Relaxed structures: Cmmm Nb5B6(010) on P63/mmc MoS2(0001)

5 cells of Nb5B6(010) on 6 of MoS2(0001), with [100] along [11-20]; the film is strained by +0.7% and +0.0% in the plane and +0.0% along its normal. The learned potential PET-MAD placed the film on the substrate, for up to three pairs of terminations. DFT then relaxed up to 6 Å on each side of the interface, with the rest of the substrate held and the rest of the film rigid, and the same atoms of each slab alone.

The interface (60 B, 24 Mo, 50 Nb and 48 S atoms), relaxed in r2SCAN+rVV10:
182
Lattice="3.1748 0 0 0 16.4966 0 0 0 60.48" pbc="T T F"
S 1.586 0.918 7.916
S 3.174 3.667 7.916
S 1.586 6.417 7.916
S 3.174 9.166 7.916
S 1.586 11.916 7.916
S 3.174 14.665 7.916
Mo 3.173 1.833 9.471
Mo 1.585 4.583 9.471
Mo 3.173 7.332 9.471
Mo 1.585 10.082 9.471
Mo 3.173 12.831 9.471
Mo 1.585 15.58 9.471
S 1.585 0.918 11.027
S 3.173 3.668 11.027
S 1.585 6.417 11.027
S 3.173 9.167 11.027
S 1.585 11.916 11.027
S 3.173 14.665 11.027
S 0 1.833 14.077
S 1.587 4.582 14.077
S 0 7.332 14.077
S 1.587 10.081 14.077
S 0 12.831 14.077
S 1.587 15.58 14.077
Mo 1.587 0.916 15.632
Mo 0 3.666 15.632
Mo 1.587 6.415 15.632
Mo 0 9.165 15.632
Mo 1.587 11.914 15.632
Mo 0 14.664 15.632
S 0 1.833 17.188
S 1.587 4.582 17.188
S 0 7.332 17.188
S 1.587 10.081 17.188
S 0 12.831 17.188
S 1.587 15.58 17.188
S 1.587 0.916 20.278
S 0 3.666 20.278
S 1.587 6.415 20.278
S 0 9.165 20.278
S 1.587 11.914 20.278
S 0 14.664 20.278
Mo 0 1.833 21.834
Mo 1.587 4.582 21.834
Mo 0 7.332 21.834
Mo 1.587 10.081 21.834
Mo 0 12.831 21.834
Mo 1.587 15.58 21.834
S 1.587 0.916 23.389
S 0 3.666 23.389
S 1.587 6.415 23.389
S 0 9.165 23.389
S 1.587 11.914 23.389
S 0 14.664 23.389
S 3.169 1.843 26.409
S 1.581 4.621 26.401
S 3.169 7.293 26.443
S 1.581 15.614 26.4
S 1.581 10.072 26.482
S 3.168 12.778 26.481
Mo 3.168 3.696 27.935
Mo 3.168 14.667 27.939
Mo 1.581 0.953 27.967
Mo 1.581 6.421 27.996
Mo 3.168 9.083 27.994
Mo 1.581 11.922 28.052
S 1.581 4.529 29.538
S 1.581 10.025 29.547
S 1.581 15.589 29.498
S 3.169 1.939 29.601
S 3.168 12.933 29.664
S 3.168 7.302 29.784
Nb 1.579 6.061 31.636
Nb 1.579 2.575 31.72
Nb 1.579 12.531 31.71
Nb 1.579 9.194 31.85
Nb 1.579 15.821 31.891
B 3.166 4.287 32.509
B 3.166 0.974 32.633
B 3.166 10.882 32.572
B 3.166 14.167 32.613
B 3.166 7.588 32.667
B 1.579 4.29 33.405
B 1.579 10.887 33.513
B 1.579 0.985 33.583
B 1.579 7.573 33.62
B 1.579 14.158 33.553
Nb 3.166 2.647 34.298
Nb 3.166 5.907 34.279
Nb 3.166 9.239 34.334
Nb 3.166 12.522 34.316
Nb 3.166 15.819 34.341
Nb 1.579 0.988 36.166
Nb 1.579 4.277 36.154
Nb 1.579 7.569 36.163
Nb 1.579 10.876 36.167
Nb 1.579 14.168 36.171
B 3.166 2.627 36.888
B 3.166 5.926 36.888
B 3.166 9.225 36.888
B 3.166 12.525 36.888
B 3.166 15.824 36.888
B 1.579 2.627 37.85
B 1.579 5.926 37.85
B 1.579 9.226 37.85
B 1.579 12.525 37.85
B 1.579 15.824 37.85
Nb 3.166 0.977 38.751
Nb 3.166 4.277 38.751
Nb 3.166 7.576 38.751
Nb 3.166 10.875 38.751
Nb 3.166 14.175 38.751
B 1.579 2.627 39.652
B 1.579 5.926 39.652
B 1.579 9.226 39.652
B 1.579 12.525 39.652
B 1.579 15.824 39.652
B 3.166 2.627 40.614
B 3.166 5.926 40.614
B 3.166 9.225 40.614
B 3.166 12.525 40.614
B 3.166 15.824 40.614
Nb 1.579 0.977 41.35
Nb 1.579 4.277 41.35
Nb 1.579 7.576 41.35
Nb 1.579 10.875 41.35
Nb 1.579 14.175 41.35
Nb 3.166 2.627 43.173
Nb 3.166 5.926 43.173
Nb 3.166 9.225 43.173
Nb 3.166 12.525 43.173
Nb 3.166 15.824 43.173
B 1.579 0.977 43.919
B 1.579 4.277 43.919
B 1.579 7.576 43.919
B 1.579 10.875 43.919
B 1.579 14.175 43.919
B 3.166 0.977 44.959
B 3.166 4.277 44.959
B 3.166 7.576 44.959
B 3.166 10.875 44.959
B 3.166 14.175 44.959
Nb 1.579 2.627 45.706
Nb 1.579 5.926 45.706
Nb 1.579 9.225 45.706
Nb 1.579 12.525 45.706
Nb 1.579 15.824 45.706
Nb 3.166 0.977 47.528
Nb 3.166 4.277 47.528
Nb 3.166 7.576 47.528
Nb 3.166 10.875 47.528
Nb 3.166 14.175 47.528
B 1.577 2.627 48.259
B 1.577 5.926 48.259
B 1.577 9.226 48.259
B 1.577 12.525 48.259
B 1.577 15.824 48.259
B 3.163 2.626 49.213
B 3.163 5.925 49.213
B 3.163 9.225 49.213
B 3.163 12.524 49.213
B 3.163 15.823 49.213
Nb 1.575 0.976 50.112
Nb 1.575 4.275 50.112
Nb 1.575 7.574 50.112
Nb 1.575 10.874 50.112
Nb 1.575 14.173 50.112
B 3.163 2.625 51.009
B 3.163 5.925 51.009
B 3.163 9.224 51.009
B 3.163 12.523 51.009
B 3.163 15.822 51.009
B 1.577 2.623 51.951
B 1.577 5.922 51.951
B 1.577 9.222 51.951
B 1.577 12.521 51.951
B 1.577 15.82 51.951
Nb 3.164 0.976 52.65
Nb 3.164 4.276 52.65
Nb 3.164 7.575 52.65
Nb 3.164 10.874 52.65
Nb 3.164 14.174 52.65

The strained slab of Cmmm Nb5B6(010) alone (60 B and 50 Nb atoms), relaxed in r2SCAN+rVV10:
110
Lattice="3.1748 0 0 0 16.4966 0 0 0 34.56" pbc="T T F"
Nb 1.575 2.633 6.843
Nb 1.575 5.933 6.844
Nb 1.575 9.231 6.844
Nb 1.575 12.531 6.844
Nb 1.575 15.83 6.844
B 3.162 0.983 7.587
B 3.162 4.283 7.587
B 3.162 7.582 7.587
B 3.162 10.881 7.587
B 3.162 14.181 7.587
B 1.575 0.983 8.541
B 1.575 4.283 8.541
B 1.575 7.582 8.542
B 1.575 10.881 8.541
B 1.575 14.181 8.542
Nb 3.163 2.633 9.328
Nb 3.163 5.932 9.328
Nb 3.163 9.232 9.328
Nb 3.163 12.531 9.328
Nb 3.163 15.83 9.328
Nb 1.575 0.983 11.19
Nb 1.575 4.283 11.19
Nb 1.575 7.582 11.19
Nb 1.575 10.881 11.19
Nb 1.575 14.181 11.19
B 3.163 2.633 11.909
B 3.163 5.932 11.909
B 3.163 9.232 11.909
B 3.163 12.531 11.909
B 3.163 15.83 11.909
B 1.575 2.633 12.871
B 1.575 5.932 12.871
B 1.575 9.232 12.871
B 1.575 12.531 12.871
B 1.575 15.83 12.871
Nb 3.162 0.983 13.772
Nb 3.162 4.283 13.772
Nb 3.162 7.582 13.772
Nb 3.162 10.881 13.772
Nb 3.162 14.181 13.772
B 1.575 2.633 14.673
B 1.575 5.932 14.673
B 1.575 9.232 14.673
B 1.575 12.531 14.673
B 1.575 15.83 14.673
B 3.162 2.633 15.635
B 3.162 5.932 15.635
B 3.162 9.232 15.635
B 3.162 12.531 15.635
B 3.162 15.83 15.635
Nb 1.575 0.983 16.371
Nb 1.575 4.282 16.371
Nb 1.575 7.582 16.371
Nb 1.575 10.881 16.371
Nb 1.575 14.181 16.371
Nb 3.162 2.633 18.194
Nb 3.162 5.932 18.194
Nb 3.162 9.232 18.194
Nb 3.162 12.531 18.194
Nb 3.162 15.83 18.194
B 1.575 0.983 18.94
B 1.575 4.282 18.94
B 1.575 7.582 18.94
B 1.575 10.881 18.94
B 1.575 14.181 18.94
B 3.162 0.983 19.98
B 3.162 4.283 19.98
B 3.162 7.582 19.98
B 3.162 10.881 19.98
B 3.162 14.181 19.98
Nb 1.575 2.633 20.726
Nb 1.575 5.932 20.726
Nb 1.575 9.232 20.726
Nb 1.575 12.531 20.726
Nb 1.575 15.83 20.726
Nb 3.162 0.983 22.549
Nb 3.162 4.283 22.549
Nb 3.162 7.582 22.549
Nb 3.162 10.881 22.549
Nb 3.162 14.181 22.549
B 1.573 2.633 23.28
B 1.573 5.932 23.28
B 1.573 9.232 23.28
B 1.573 12.531 23.28
B 1.573 15.83 23.28
B 3.159 2.632 24.234
B 3.159 5.931 24.234
B 3.159 9.231 24.234
B 3.159 12.53 24.234
B 3.159 15.829 24.234
Nb 1.572 0.982 25.133
Nb 1.572 4.281 25.133
Nb 1.572 7.58 25.133
Nb 1.572 10.88 25.133
Nb 1.572 14.179 25.133
B 3.16 2.631 26.03
B 3.16 5.931 26.03
B 3.16 9.23 26.03
B 3.16 12.529 26.03
B 3.16 15.828 26.03
B 1.573 2.629 26.972
B 1.573 5.928 26.972
B 1.573 9.227 26.972
B 1.573 12.527 26.972
B 1.573 15.826 26.972
Nb 3.16 0.982 27.671
Nb 3.16 4.282 27.671
Nb 3.16 7.581 27.671
Nb 3.16 10.88 27.671
Nb 3.16 14.18 27.671

The interface (60 B, 24 Mo, 50 Nb and 48 S atoms), relaxed in r2SCAN+rVV10:
182
Lattice="3.1748 0 0 0 16.4966 0 0 0 60.48" pbc="T T F"
S 1.586 0.918 7.882
S 3.174 3.667 7.882
S 1.586 6.417 7.882
S 3.174 9.166 7.882
S 1.586 11.916 7.882
S 3.174 14.665 7.882
Mo 3.173 1.833 9.437
Mo 1.585 4.583 9.437
Mo 3.173 7.332 9.437
Mo 1.585 10.082 9.437
Mo 3.173 12.831 9.437
Mo 1.585 15.58 9.437
S 1.585 0.918 10.993
S 3.173 3.668 10.993
S 1.585 6.417 10.993
S 3.173 9.167 10.993
S 1.585 11.916 10.993
S 3.173 14.665 10.993
S 0 1.833 14.043
S 1.587 4.582 14.043
S 0 7.332 14.043
S 1.587 10.081 14.043
S 0 12.831 14.043
S 1.587 15.58 14.043
Mo 1.587 0.916 15.598
Mo 0 3.666 15.598
Mo 1.587 6.415 15.598
Mo 0 9.165 15.598
Mo 1.587 11.914 15.598
Mo 0 14.664 15.598
S 0 1.833 17.154
S 1.587 4.582 17.154
S 0 7.332 17.154
S 1.587 10.081 17.154
S 0 12.831 17.154
S 1.587 15.58 17.154
S 1.587 0.916 20.244
S 0 3.666 20.244
S 1.587 6.415 20.244
S 0 9.165 20.244
S 1.587 11.914 20.244
S 0 14.664 20.244
Mo 0 1.833 21.8
Mo 1.587 4.582 21.8
Mo 0 7.332 21.8
Mo 1.587 10.081 21.8
Mo 0 12.831 21.8
Mo 1.587 15.58 21.8
S 1.587 0.916 23.355
S 0 3.666 23.355
S 1.587 6.415 23.355
S 0 9.165 23.355
S 1.587 11.914 23.355
S 0 14.664 23.355
S 1.586 15.609 26.259
S 3.172 1.918 26.376
S 3.172 12.83 26.366
S 1.584 4.581 26.512
S 3.171 7.38 26.504
S 1.585 10.078 26.502
Mo 3.173 14.725 27.83
Mo 1.585 0.904 27.851
Mo 1.584 6.407 28.028
Mo 1.585 11.98 27.962
Mo 3.172 3.659 28.055
Mo 3.172 9.226 28.07
S 1.586 15.614 29.43
S 3.172 1.696 29.501
S 3.172 12.957 29.506
S 3.172 7.344 29.58
S 1.584 4.603 29.701
S 1.585 10.276 29.686
Nb 3.166 4.022 31.792
Nb 3.166 10.493 31.847
Nb 3.165 0.692 31.878
Nb 3.166 13.802 31.878
Nb 3.166 7.252 31.987
B 1.578 2.34 32.603
B 1.578 12.17 32.637
B 1.578 5.613 32.684
B 1.578 8.895 32.683
B 1.578 15.489 32.651
B 3.166 2.336 33.491
B 3.166 12.168 33.517
B 3.166 15.495 33.536
B 3.166 5.591 33.566
B 3.166 8.914 33.571
Nb 1.578 0.658 34.443
Nb 1.578 3.954 34.468
Nb 1.578 7.25 34.506
Nb 1.578 10.551 34.484
Nb 1.578 13.838 34.454
B 3.166 2.307 35.352
B 3.166 5.586 35.385
B 3.166 8.911 35.389
B 3.166 12.195 35.368
B 3.166 15.501 35.365
B 1.578 2.303 36.315
B 1.578 5.592 36.338
B 1.578 8.907 36.342
B 1.578 12.2 36.324
B 1.578 15.5 36.321
Nb 3.166 0.652 37.069
Nb 3.166 3.952 37.069
Nb 3.166 7.251 37.069
Nb 3.166 10.55 37.069
Nb 3.166 13.85 37.069
Nb 1.578 2.302 38.892
Nb 1.578 5.601 38.892
Nb 1.578 8.901 38.892
Nb 1.578 12.2 38.892
Nb 1.578 15.499 38.892
B 3.166 0.652 39.639
B 3.166 3.952 39.639
B 3.166 7.251 39.639
B 3.166 10.55 39.639
B 3.166 13.85 39.639
B 1.578 0.652 40.678
B 1.578 3.952 40.678
B 1.578 7.251 40.678
B 1.578 10.55 40.678
B 1.578 13.85 40.678
Nb 3.166 2.302 41.425
Nb 3.166 5.601 41.425
Nb 3.166 8.901 41.425
Nb 3.166 12.2 41.425
Nb 3.166 15.499 41.425
Nb 1.578 0.652 43.247
Nb 1.578 3.952 43.247
Nb 1.578 7.251 43.247
Nb 1.578 10.55 43.247
Nb 1.578 13.85 43.247
B 3.166 2.302 43.983
B 3.166 5.601 43.983
B 3.166 8.901 43.983
B 3.166 12.2 43.983
B 3.166 15.499 43.983
B 1.578 2.302 44.946
B 1.578 5.602 44.946
B 1.578 8.901 44.946
B 1.578 12.2 44.946
B 1.578 15.499 44.946
Nb 3.166 0.652 45.846
Nb 3.166 3.952 45.846
Nb 3.166 7.251 45.846
Nb 3.166 10.55 45.846
Nb 3.166 13.85 45.846
B 1.578 2.302 46.748
B 1.578 5.601 46.748
B 1.578 8.901 46.748
B 1.578 12.2 46.748
B 1.578 15.499 46.748
B 3.166 2.302 47.71
B 3.166 5.601 47.71
B 3.166 8.901 47.71
B 3.166 12.2 47.71
B 3.166 15.499 47.71
Nb 1.578 0.653 48.436
Nb 1.578 3.953 48.436
Nb 1.578 7.252 48.436
Nb 1.578 10.551 48.436
Nb 1.578 13.851 48.436
Nb 3.167 2.299 50.259
Nb 3.167 5.599 50.259
Nb 3.167 8.898 50.259
Nb 3.167 12.197 50.259
Nb 3.167 15.497 50.259
B 1.577 0.651 51.01
B 1.577 3.95 51.01
B 1.577 7.249 51.01
B 1.577 10.549 51.01
B 1.577 13.848 51.01
B 3.164 0.647 51.999
B 3.164 3.947 51.999
B 3.164 7.246 51.999
B 3.164 10.545 51.999
B 3.164 13.845 51.999
Nb 1.576 2.301 52.729
Nb 1.576 5.6 52.729
Nb 1.576 8.899 52.729
Nb 1.576 12.199 52.729
Nb 1.576 15.498 52.729

The strained slab of Cmmm Nb5B6(010) alone (60 B and 50 Nb atoms), relaxed in r2SCAN+rVV10:
110
Lattice="3.1748 0 0 0 16.4966 0 0 0 34.56" pbc="T T F"
Nb 3.166 0.673 6.868
Nb 3.166 3.972 6.868
Nb 3.166 7.271 6.868
Nb 3.166 10.571 6.868
Nb 3.166 13.87 6.868
B 1.578 2.322 7.565
B 1.578 5.621 7.565
B 1.578 8.921 7.565
B 1.578 12.22 7.565
B 1.578 15.519 7.565
B 3.166 2.322 8.474
B 3.166 5.622 8.474
B 3.166 8.921 8.474
B 3.166 12.22 8.474
B 3.166 15.519 8.474
Nb 1.578 0.672 9.412
Nb 1.578 3.972 9.412
Nb 1.578 7.271 9.412
Nb 1.578 10.57 9.412
Nb 1.578 13.87 9.412
B 3.166 2.322 10.313
B 3.166 5.622 10.313
B 3.166 8.921 10.313
B 3.166 12.22 10.313
B 3.166 15.519 10.313
B 1.578 2.322 11.269
B 1.578 5.621 11.269
B 1.578 8.921 11.269
B 1.578 12.22 11.269
B 1.578 15.519 11.269
Nb 3.166 0.672 12.012
Nb 3.166 3.972 12.012
Nb 3.166 7.271 12.012
Nb 3.166 10.57 12.012
Nb 3.166 13.87 12.012
Nb 1.578 2.322 13.835
Nb 1.578 5.622 13.835
Nb 1.578 8.921 13.835
Nb 1.578 12.22 13.835
Nb 1.578 15.519 13.835
B 3.166 0.672 14.581
B 3.166 3.972 14.581
B 3.166 7.271 14.581
B 3.166 10.57 14.581
B 3.166 13.87 14.581
B 1.578 0.672 15.62
B 1.578 3.972 15.62
B 1.578 7.271 15.62
B 1.578 10.57 15.62
B 1.578 13.87 15.62
Nb 3.166 2.322 16.367
Nb 3.166 5.622 16.367
Nb 3.166 8.921 16.367
Nb 3.166 12.22 16.367
Nb 3.166 15.519 16.367
Nb 1.578 0.672 18.19
Nb 1.578 3.972 18.19
Nb 1.578 7.271 18.19
Nb 1.578 10.57 18.19
Nb 1.578 13.87 18.19
B 3.166 2.322 18.926
B 3.166 5.622 18.926
B 3.166 8.921 18.926
B 3.166 12.22 18.926
B 3.166 15.519 18.926
B 1.578 2.322 19.888
B 1.578 5.622 19.888
B 1.578 8.921 19.888
B 1.578 12.22 19.888
B 1.578 15.519 19.888
Nb 3.166 0.672 20.789
Nb 3.166 3.972 20.789
Nb 3.166 7.271 20.789
Nb 3.166 10.57 20.789
Nb 3.166 13.87 20.789
B 1.578 2.322 21.69
B 1.578 5.622 21.69
B 1.578 8.921 21.69
B 1.578 12.22 21.69
B 1.578 15.519 21.69
B 3.166 2.322 22.652
B 3.166 5.622 22.652
B 3.166 8.921 22.652
B 3.166 12.22 22.652
B 3.166 15.519 22.652
Nb 1.579 0.673 23.378
Nb 1.579 3.973 23.378
Nb 1.579 7.272 23.378
Nb 1.579 10.571 23.378
Nb 1.579 13.871 23.378
Nb 3.167 2.32 25.202
Nb 3.167 5.619 25.202
Nb 3.167 8.918 25.202
Nb 3.167 12.217 25.202
Nb 3.167 15.517 25.202
B 1.577 0.671 25.952
B 1.577 3.97 25.952
B 1.577 7.269 25.952
B 1.577 10.569 25.952
B 1.577 13.868 25.952
B 3.164 0.667 26.941
B 3.164 3.967 26.941
B 3.164 7.266 26.941
B 3.164 10.565 26.941
B 3.164 13.865 26.941
Nb 1.576 2.321 27.671
Nb 1.576 5.62 27.671
Nb 1.576 8.919 27.671
Nb 1.576 12.219 27.671
Nb 1.576 15.518 27.671
